Relaxed structures from a DFT study of Fe on Ti's site at the I2 stacking fault on (0001) in Ti (P63/mmc)

They can include metastable forms and reference structures, such as a clean host or a free molecule. Learned potentials proposed many of the starting structures, and made any amorphous part.

A guest at one site (FeTi119, net moment 2.9 μB), relaxed in r2SCAN:
120
Lattice="8.8077 -5.0851 0 0 10.1703 0 -1.468 -0.8475 23.2781" pbc="T T T"
Ti 5.884 -3.398 2.284
Ti 1.477 -0.854 2.288
Ti 7.327 -0.856 2.293
Ti 4.403 -0.834 2.293
Ti 0 1.705 2.289
Ti 2.924 1.687 2.286
Ti 5.884 1.687 2.292
Ti 1.48 4.229 2.293
Ti 7.33 4.231 2.29
Ti 4.404 4.251 2.293
Ti 0 6.793 2.285
Ti 2.923 6.772 2.293
Ti 4.403 -2.544 4.587
Ti 7.345 -2.547 4.615
Ti 0 -0.002 4.62
Ti 2.93 -0.006 4.615
Ti 5.872 -0.001 4.624
Ti 1.461 2.539 4.615
Ti 4.404 2.541 4.586
Ti 7.338 2.548 4.614
Ti 0 5.083 4.586
Ti 2.935 5.084 4.624
Ti 5.877 5.08 4.615
Ti 1.469 7.633 4.615
Ti 5.838 -3.373 6.915
Ti 4.389 -0.864 6.943
Ti 7.359 -0.854 6.943
Ti 2.968 1.713 6.916
Ti 5.865 1.713 6.942
Ti 1.447 4.231 6.944
Ti 4.418 4.221 6.942
Ti -0.001 6.74 6.915
Ti 2.941 6.798 6.942
Ti 1.416 -0.82 6.958
Ti -0.001 1.634 6.957
Ti 7.39 4.266 6.957
Ti 7.345 -2.556 9.254
Ti 4.409 -2.548 9.28
Fe -0.002 -0.001 9.286
Ti 2.918 0 9.254
Ti 5.87 0.001 9.263
Ti 1.459 2.525 9.254
Ti 4.395 2.536 9.28
Ti 7.349 2.557 9.253
Ti -0.001 5.091 9.28
Ti 2.935 5.083 9.263
Ti 5.889 5.084 9.254
Ti 1.459 7.637 9.254
Ti 7.349 -4.243 11.579
Ti 2.963 -1.71 11.633
Ti 5.897 -1.705 11.606
Ti 1.46 0.843 11.578
Ti 4.382 0.832 11.608
Ti 7.338 0.874 11.606
Ti 0.001 3.421 11.634
Ti 2.912 3.379 11.606
Ti 5.847 3.375 11.631
Ti 4.425 5.918 11.607
Ti 1.472 5.96 11.606
Ti 0 8.488 11.578
Ti 5.885 -3.396 13.93
Ti 1.464 -0.843 13.923
Ti 0.001 1.688 13.923
Ti 2.924 1.688 13.933
Ti 7.344 4.24 13.924
Ti 0.001 6.793 13.93
Ti 4.411 -0.852 13.955
Ti 7.339 -0.84 13.956
Ti 5.867 1.692 13.954
Ti 1.47 4.246 13.955
Ti 4.399 4.233 13.954
Ti 2.941 6.777 13.956
Ti 7.343 -4.236 16.275
Ti 2.932 -1.689 16.283
Ti 5.868 -1.698 16.281
Ti 1.463 0.845 16.274
Ti 4.407 0.847 16.279
Ti 7.342 0.851 16.279
Ti 0.003 3.383 16.283
Ti 2.937 3.392 16.28
Ti 5.874 3.391 16.284
Ti 1.464 5.931 16.28
Ti 4.408 5.932 16.278
Ti 0.003 8.476 16.273
Ti 5.872 -3.392 18.595
Ti 1.467 -0.848 18.596
Ti 4.404 -0.848 18.6
Ti 7.341 -0.849 18.592
Ti 0 1.695 18.596
Ti 2.935 1.693 18.588
Ti 5.871 1.695 18.599
Ti 1.467 4.237 18.6
Ti 4.404 4.237 18.599
Ti 7.341 4.237 18.59
Ti 0 6.782 18.595
Ti 2.936 6.78 18.592
Ti 7.34 -4.245 20.921
Ti 2.936 -1.702 20.924
Ti 5.878 -1.692 20.923
Ti 7.34 0.84 20.92
Ti 1.474 0.851 20.92
Ti 4.398 0.85 20.923
Ti -0.006 3.393 20.925
Ti 2.936 3.382 20.922
Ti 5.879 3.393 20.923
Ti 1.474 5.936 20.922
Ti 4.398 5.936 20.921
Ti -0.006 8.478 20.922
Ti 5.872 -3.391 23.237
Ti 1.468 -0.848 23.238
Ti 4.404 -0.849 23.241
Ti 0 1.694 23.238
Ti 2.935 1.695 23.25
Ti 5.872 1.695 23.237
Ti 1.469 4.238 23.241
Ti 4.404 4.236 23.238
Ti 0 6.779 23.237
Ti 7.339 -0.848 23.251
Ti 7.339 4.237 23.255
Ti 2.935 6.78 23.251

A guest at one site (FeTi119, net moment 3.5 μB), relaxed in r2SCAN:
120
Lattice="8.8077 -5.0851 0 0 10.1703 0 -1.468 -0.8475 23.2781" pbc="T T T"
Ti 5.871 -3.374 2.301
Ti 1.475 -0.827 2.296
Ti 4.396 -0.827 2.295
Ti 7.341 -0.831 2.272
Ti 0.008 1.716 2.296
Ti 2.935 1.712 2.306
Ti 5.863 1.716 2.295
Ti 1.467 4.244 2.296
Ti 4.404 4.245 2.295
Ti 7.338 4.254 2.271
Ti 0.001 6.796 2.301
Ti 2.936 6.8 2.272
Ti 4.395 -2.516 4.601
Ti 7.353 -2.524 4.6
Ti -0.035 -0.003 4.584
Ti 5.905 -0.003 4.584
Ti 2.936 0.065 4.632
Ti 1.509 2.534 4.631
Ti 4.362 2.536 4.631
Ti 7.326 2.561 4.6
Ti 0.004 5.088 4.601
Ti 2.935 5.141 4.583
Ti 5.866 5.088 4.601
Ti 1.476 7.655 4.602
Ti 5.871 -3.375 6.925
Ti 1.445 -0.79 6.916
Ti 4.425 -0.792 6.917
Ti 7.363 -0.846 6.933
Ti 0.022 1.673 6.916
Fe 2.935 1.711 6.942
Ti 5.846 1.672 6.916
Ti 7.314 4.238 6.933
Ti 1.512 4.253 6.916
Ti 4.356 4.252 6.916
Ti -0.002 6.795 6.926
Ti 2.935 6.823 6.934
Ti 2.934 0.03 9.214
Ti 1.478 2.551 9.214
Ti 4.391 2.553 9.214
Ti 4.41 -2.502 9.261
Ti 7.355 -2.544 9.261
Ti -0.035 -0.003 9.274
Ti 5.904 -0.004 9.274
Ti 7.319 2.54 9.26
Ti 0.024 5.096 9.261
Ti 2.934 5.14 9.275
Ti 5.846 5.094 9.26
Ti 1.46 7.668 9.261
Ti 7.332 -4.222 11.618
Ti 2.936 -1.663 11.583
Ti 5.878 -1.683 11.622
Ti 1.472 0.867 11.576
Ti 4.4 0.867 11.574
Ti 7.348 0.863 11.619
Ti 0.014 3.4 11.582
Ti 2.936 3.403 11.575
Ti 5.859 3.399 11.585
Ti 1.467 5.957 11.622
Ti 4.407 5.957 11.619
Ti -0.005 8.487 11.618
Ti 1.468 -0.828 13.94
Ti 4.402 -0.823 13.94
Ti 7.353 -0.834 13.949
Ti 0.002 1.712 13.94
Ti 2.939 1.714 13.928
Ti 5.868 1.706 13.94
Ti 1.472 4.249 13.94
Ti 4.398 4.254 13.94
Ti 7.334 4.251 13.948
Ti 2.94 6.809 13.949
Ti 5.872 -3.376 13.959
Ti -0.002 6.8 13.959
Ti 7.343 -4.221 16.282
Ti 2.937 -1.678 16.276
Ti 5.871 -1.675 16.277
Ti 1.47 0.866 16.27
Ti 4.402 0.866 16.276
Ti 7.338 0.864 16.282
Ti 0.001 3.406 16.277
Ti 2.937 3.405 16.276
Ti 5.871 3.407 16.27
Ti 1.47 5.948 16.277
Ti 4.402 5.947 16.283
Ti 0.001 8.494 16.282
Ti 5.872 -3.368 18.597
Ti 1.469 -0.825 18.593
Ti 4.408 -0.833 18.593
Ti 7.336 -0.834 18.597
Ti 0.006 1.708 18.595
Ti 2.931 1.709 18.594
Ti 5.871 1.716 18.593
Ti 1.469 4.259 18.592
Ti 4.408 4.251 18.595
Ti 7.334 4.251 18.595
Ti 0.005 6.794 18.598
Ti 2.931 6.795 18.596
Ti 7.34 -4.22 20.918
Ti 2.935 -1.678 20.917
Ti 5.871 -1.679 20.928
Ti 1.468 0.863 20.93
Ti 4.404 0.865 20.917
Ti 7.339 0.865 20.921
Ti 0.001 3.406 20.917
Ti 2.935 3.406 20.918
Ti 5.873 3.406 20.927
Ti 1.468 5.948 20.928
Ti 4.405 5.949 20.92
Ti 0.001 8.493 20.918
Ti 2.945 -3.367 23.241
Ti 5.872 -3.385 23.243
Ti -1.459 -0.826 23.237
Ti 1.468 -0.838 23.243
Ti 4.395 -0.825 23.237
Ti -0.006 1.716 23.241
Ti 2.942 1.715 23.242
Ti 5.871 1.7 23.242
Ti 1.468 4.244 23.239
Ti -1.458 4.259 23.241
Ti 4.394 4.259 23.24
Ti -0.009 6.803 23.242

A guest at one site (FeTi119, net moment 3.7 μB), relaxed in r2SCAN:
120
Lattice="8.8077 -5.0851 0 0 10.1703 0 -1.468 -0.8475 23.2781" pbc="T T T"
Ti 5.857 -3.369 2.264
Ti 7.351 -0.86 2.287
Ti 1.443 -0.821 2.302
Ti 4.397 -0.833 2.285
Ti 0.01 1.661 2.302
Ti 2.971 1.716 2.267
Ti 5.898 1.713 2.284
Ti 1.477 4.225 2.285
Ti 4.432 4.253 2.284
Ti 7.385 4.264 2.304
Ti 0.01 6.758 2.264
Ti 2.93 6.798 2.287
Ti 7.338 -2.581 4.593
Ti 4.4 -2.528 4.588
Fe 0.011 0.007 4.593
Ti 2.912 0.038 4.593
Ti 5.88 0.007 4.591
Ti 1.488 2.504 4.593
Ti 4.43 2.558 4.588
Ti 7.395 2.561 4.592
Ti 0.01 5.075 4.588
Ti 2.946 5.09 4.591
Ti 5.915 5.125 4.592
Ti 1.433 7.646 4.593
Ti 5.852 -3.367 6.93
Ti 7.355 -0.856 6.912
Ti 1.439 -0.819 6.894
Ti 4.397 -0.84 6.912
Ti 0.009 1.657 6.894
Ti 2.975 1.719 6.929
Ti 5.891 1.714 6.912
Ti 1.471 4.229 6.912
Ti 4.429 4.246 6.912
Ti 7.386 4.265 6.895
Ti 0.01 6.752 6.93
Ti 2.936 6.799 6.912
Ti 7.355 -2.539 9.249
Ti 0.008 0.006 9.225
Ti 2.94 0.003 9.249
Ti 5.88 0.006 9.237
Ti 1.472 2.546 9.249
Ti 7.348 2.555 9.249
Ti 2.945 5.09 9.237
Ti 5.886 5.088 9.249
Ti 1.478 7.64 9.249
Ti 4.411 -2.537 9.262
Ti 4.413 2.549 9.262
Ti 0.008 5.089 9.262
Ti 7.348 -4.23 11.604
Ti 2.945 -1.686 11.607
Ti 5.884 -1.686 11.6
Ti 1.481 0.856 11.602
Ti 4.416 0.852 11.602
Ti 7.348 0.854 11.601
Ti 0.011 3.395 11.607
Ti 2.945 3.399 11.602
Ti 5.884 3.398 11.606
Ti 1.481 5.939 11.6
Ti 4.413 5.937 11.601
Ti 0.01 8.48 11.604
Ti 5.882 -3.381 13.941
Ti 1.478 -0.838 13.942
Ti 4.417 -0.841 13.944
Ti 7.348 -0.842 13.942
Ti 0.013 1.7 13.942
Ti 2.945 1.701 13.94
Ti 5.882 1.703 13.943
Ti 1.479 4.247 13.944
Ti 4.416 4.244 13.943
Ti 7.349 4.244 13.941
Ti 0.012 6.786 13.941
Ti 2.945 6.786 13.942
Ti 7.35 -4.232 16.277
Ti 2.946 -1.69 16.277
Ti 5.884 -1.688 16.279
Ti 1.48 0.855 16.279
Ti 4.412 0.855 16.276
Ti 7.35 0.853 16.275
Ti 0.009 3.398 16.277
Ti 2.946 3.395 16.276
Ti 5.884 3.398 16.28
Ti 1.48 5.94 16.279
Ti 4.413 5.94 16.275
Ti 0.009 8.483 16.277
Ti 5.881 -3.386 18.592
Ti 1.478 -0.843 18.592
Ti 4.412 -0.84 18.595
Ti 7.352 -0.84 18.596
Ti 0.008 1.703 18.592
Ti 2.948 1.703 18.596
Ti 5.881 1.699 18.592
Ti 1.478 4.242 18.595
Ti 4.411 4.245 18.592
Ti 7.352 4.245 18.599
Ti 0.008 6.788 18.592
Ti 2.948 6.788 18.596
Ti 7.35 -4.229 20.92
Ti 2.946 -1.684 20.923
Ti 5.878 -1.691 20.919
Ti 1.475 0.852 20.915
Ti 4.418 0.852 20.923
Ti 7.35 0.858 20.917
Ti 0.014 3.394 20.923
Ti 2.946 3.401 20.923
Ti 5.88 3.396 20.918
Ti 1.474 5.937 20.919
Ti 4.417 5.937 20.917
Ti 0.012 8.481 20.92
Ti 2.943 -3.384 23.231
Ti 5.889 -3.386 23.242
Ti 1.47 -0.842 23.242
Ti 0.005 1.696 23.242
Ti 2.946 1.701 23.231
Ti 5.882 1.713 23.242
Ti -1.46 4.241 23.231
Ti 4.424 4.239 23.242
Ti 0.012 6.794 23.242
Ti -1.46 -0.842 23.266
Ti 4.416 -0.842 23.25
Ti 1.478 4.247 23.25

A guest at one site (FeTi119, net moment 3.9 μB), relaxed in r2SCAN:
120
Lattice="8.8077 -5.0851 0 0 10.1703 0 -1.468 -0.8475 23.2781" pbc="T T T"
Ti 5.871 -3.379 2.275
Ti 1.457 -0.79 2.275
Ti 4.413 -0.791 2.275
Ti 7.353 -0.844 2.276
Ti 0.034 1.674 2.275
Fe 2.935 1.707 2.272
Ti 5.835 1.674 2.275
Ti 1.512 4.235 2.275
Ti 4.357 4.234 2.275
Ti 7.325 4.24 2.275
Ti -0.001 6.791 2.275
Ti 2.936 6.807 2.275
Ti 4.4 -2.514 4.581
Ti 7.355 -2.539 4.58
Ti -0.026 -0.004 4.599
Ti 2.935 0.05 4.56
Ti 5.895 -0.004 4.599
Ti 1.501 2.533 4.56
Ti 4.368 2.533 4.56
Ti 7.321 2.545 4.58
Ti 0.014 5.085 4.58
Ti 2.934 5.124 4.599
Ti 5.855 5.085 4.58
Ti 1.469 7.656 4.58
Ti 5.87 -3.379 6.902
Ti 1.474 -0.833 6.91
Ti 4.394 -0.832 6.911
Ti 7.339 -0.837 6.918
Ti 0.006 1.71 6.911
Ti 2.934 1.705 6.884
Ti 5.863 1.71 6.911
Ti 1.466 4.239 6.911
Ti 4.402 4.24 6.911
Ti 7.336 4.247 6.917
Ti -0.002 6.791 6.902
Ti 2.934 6.791 6.918
Ti 4.405 -2.533 9.252
Ti 7.337 -2.534 9.252
Ti -0.002 0.01 9.257
Ti 2.935 0.009 9.255
Ti 5.871 0.011 9.257
Ti 1.465 2.555 9.254
Ti 4.404 2.554 9.254
Ti 7.341 2.551 9.252
Ti -0.001 5.098 9.252
Ti 2.935 5.096 9.257
Ti 5.87 5.099 9.252
Ti 1.465 7.638 9.252
Ti 7.341 -4.225 11.604
Ti 2.936 -1.683 11.603
Ti 5.872 -1.684 11.601
Ti 1.468 0.859 11.602
Ti 4.405 0.859 11.604
Ti 7.34 0.86 11.605
Ti 0.001 3.401 11.603
Ti 2.937 3.402 11.604
Ti 5.872 3.401 11.601
Ti 1.468 5.944 11.601
Ti 4.405 5.944 11.605
Ti 0.001 8.487 11.604
Ti 5.873 -3.375 13.945
Ti 1.469 -0.833 13.945
Ti 4.407 -0.838 13.943
Ti 7.337 -0.837 13.945
Ti 0.003 1.706 13.945
Ti 2.934 1.705 13.944
Ti 5.873 1.711 13.945
Ti 4.408 4.248 13.945
Ti 7.338 4.248 13.943
Ti 1.468 4.253 13.943
Ti 0.004 6.79 13.946
Ti 2.934 6.79 13.945
Ti 7.34 -4.226 16.277
Ti 2.936 -1.684 16.277
Ti 5.873 -1.683 16.283
Ti 1.468 0.859 16.286
Ti 4.405 0.86 16.277
Ti 7.34 0.859 16.28
Ti 0 3.402 16.277
Ti 2.937 3.402 16.277
Ti 5.873 3.402 16.283
Ti 1.469 5.944 16.283
Ti 4.404 5.945 16.28
Ti 0 8.487 16.277
Ti 5.872 -3.385 18.597
Ti 1.468 -0.84 18.594
Ti 4.399 -0.833 18.592
Ti 7.345 -0.833 18.598
Ti -0.004 1.709 18.595
Ti 2.939 1.709 18.595
Ti 5.872 1.7 18.597
Ti 1.468 4.244 18.592
Ti 4.399 4.252 18.597
Ti 7.345 4.252 18.593
Ti -0.005 6.795 18.597
Ti 2.941 6.795 18.598
Ti 7.347 -4.222 20.925
Ti 2.928 -1.679 20.925
Ti 5.873 -1.685 20.913
Ti 1.467 0.859 20.944
Ti 4.397 0.863 20.925
Ti 7.34 0.859 20.935
Ti 0 3.393 20.925
Ti 2.936 3.394 20.925
Ti 5.87 3.4 20.913
Ti 1.468 5.946 20.913
Ti 4.404 5.944 20.935
Ti 0.007 8.491 20.925
Ti 2.932 -3.361 23.239
Ti 5.889 -3.385 23.24
Ti 4.429 -0.851 23.22
Ti 5.854 1.7 23.24
Ti -1.454 4.236 23.24
Ti 4.389 4.237 23.24
Ti 7.313 4.234 23.22
Ti 1.467 4.278 23.22
Ti 0.003 6.81 23.24
Ti 1.467 -0.795 23.257
Ti 0.036 1.685 23.257
Ti 2.9 1.685 23.256

A guest at one site (FeTi119, net moment 3.8 μB), relaxed in r2SCAN:
120
Lattice="8.8077 -5.0851 0 0 10.1703 0 -1.468 -0.8475 23.2781" pbc="T T T"
Ti 5.837 -3.369 2.288
Ti 7.335 -0.86 2.269
Ti 1.424 -0.821 2.252
Ti 4.377 -0.835 2.268
Ti -0.009 1.661 2.252
Ti 2.952 1.717 2.288
Ti 5.876 1.713 2.269
Ti 1.455 4.226 2.269
Ti 4.413 4.25 2.269
Ti 7.366 4.264 2.253
Ti -0.01 6.758 2.288
Ti 2.912 6.798 2.269
Ti 4.391 -2.535 4.593
Ti 7.337 -2.54 4.581
Ti -0.009 0.006 4.56
Ti 2.92 0.003 4.58
Ti 5.862 0.005 4.572
Ti 1.451 2.545 4.58
Ti 4.396 2.55 4.593
Ti 7.329 2.556 4.581
Ti -0.009 5.09 4.593
Ti 2.927 5.09 4.572
Ti 5.869 5.088 4.58
Ti 1.458 7.641 4.58
Ti 5.866 -3.386 6.922
Ti 1.464 -0.845 6.919
Ti 4.394 -0.835 6.917
Ti 7.325 -0.844 6.917
Ti -0.01 1.706 6.919
Ti 2.921 1.699 6.921
Ti 5.866 1.697 6.918
Ti 1.464 4.24 6.917
Ti 4.395 4.249 6.918
Ti 7.325 4.241 6.919
Ti -0.01 6.792 6.922
Ti 2.92 6.782 6.917
Ti -0.01 0.005 9.25
Ti 4.394 -2.537 9.256
Ti 7.33 -2.536 9.261
Ti 2.927 0.007 9.261
Ti 5.863 0.005 9.259
Ti 1.458 2.548 9.261
Ti 4.393 2.548 9.256
Ti 7.329 2.548 9.26
Ti -0.009 5.092 9.256
Ti 2.926 5.09 9.259
Ti 5.862 5.091 9.26
Ti 1.459 7.633 9.261
Ti 7.333 -4.233 11.61
Ti 2.929 -1.689 11.611
Ti 5.863 -1.688 11.611
Ti 1.459 0.854 11.608
Ti 4.395 0.855 11.61
Ti 7.332 0.853 11.608
Ti -0.009 3.4 11.611
Ti 2.928 3.395 11.611
Ti 5.863 3.397 11.611
Ti 1.461 5.939 11.611
Ti 4.395 5.941 11.608
Ti -0.009 8.483 11.609
Ti 5.864 -3.384 13.949
Ti 1.459 -0.84 13.949
Ti -0.008 1.702 13.949
Ti 5.863 1.702 13.95
Ti 4.396 4.245 13.949
Ti -0.008 6.788 13.949
Ti 4.396 -0.84 13.953
Ti 7.332 -0.84 13.952
Ti 2.928 1.701 13.952
Ti 1.46 4.244 13.953
Ti 7.332 4.244 13.954
Ti 2.928 6.787 13.952
Ti 7.331 -4.229 16.285
Ti 2.928 -1.683 16.287
Ti 5.86 -1.691 16.286
Ti 1.456 0.853 16.281
Ti 4.4 0.852 16.287
Ti 7.331 0.858 16.281
Ti -0.004 3.395 16.287
Ti 2.928 3.401 16.286
Ti 5.862 3.396 16.285
Ti 1.455 5.937 16.286
Ti 4.398 5.938 16.281
Ti -0.006 8.481 16.285
Ti 5.871 -3.388 18.604
Ti 1.453 -0.844 18.604
Ti 4.396 -0.842 18.614
Ti 7.331 -0.842 18.593
Ti -0.016 1.697 18.604
Ti 2.929 1.703 18.593
Ti 5.863 1.71 18.604
Ti 1.46 4.244 18.614
Ti 4.403 4.241 18.603
Ti 7.332 4.244 18.626
Ti -0.009 6.795 18.604
Ti 2.925 6.788 18.593
Ti 7.331 -4.273 20.944
Ti 2.91 -1.682 20.927
Ti 5.867 -1.707 20.926
Ti 7.331 0.825 20.905
Ti 1.484 0.87 20.906
Ti 4.409 0.866 20.926
Ti -0.012 3.378 20.926
Ti 2.946 3.403 20.926
Ti 5.899 3.418 20.943
Ti 1.444 5.951 20.926
Ti 4.37 5.954 20.905
Ti -0.045 8.502 20.944
Ti 5.854 -3.429 23.233
Ti 7.331 -0.855 23.233
Ti 1.423 -0.809 23.233
Ti 4.396 -0.842 23.233
Ti 0 1.655 23.233
Ti 2.94 1.709 23.233
Ti 5.908 1.717 23.233
Ti 1.46 4.244 23.233
Fe 7.331 4.244 23.238
Ti 4.432 4.276 23.233
Ti -0.054 6.802 23.233
Ti 2.913 6.794 23.233
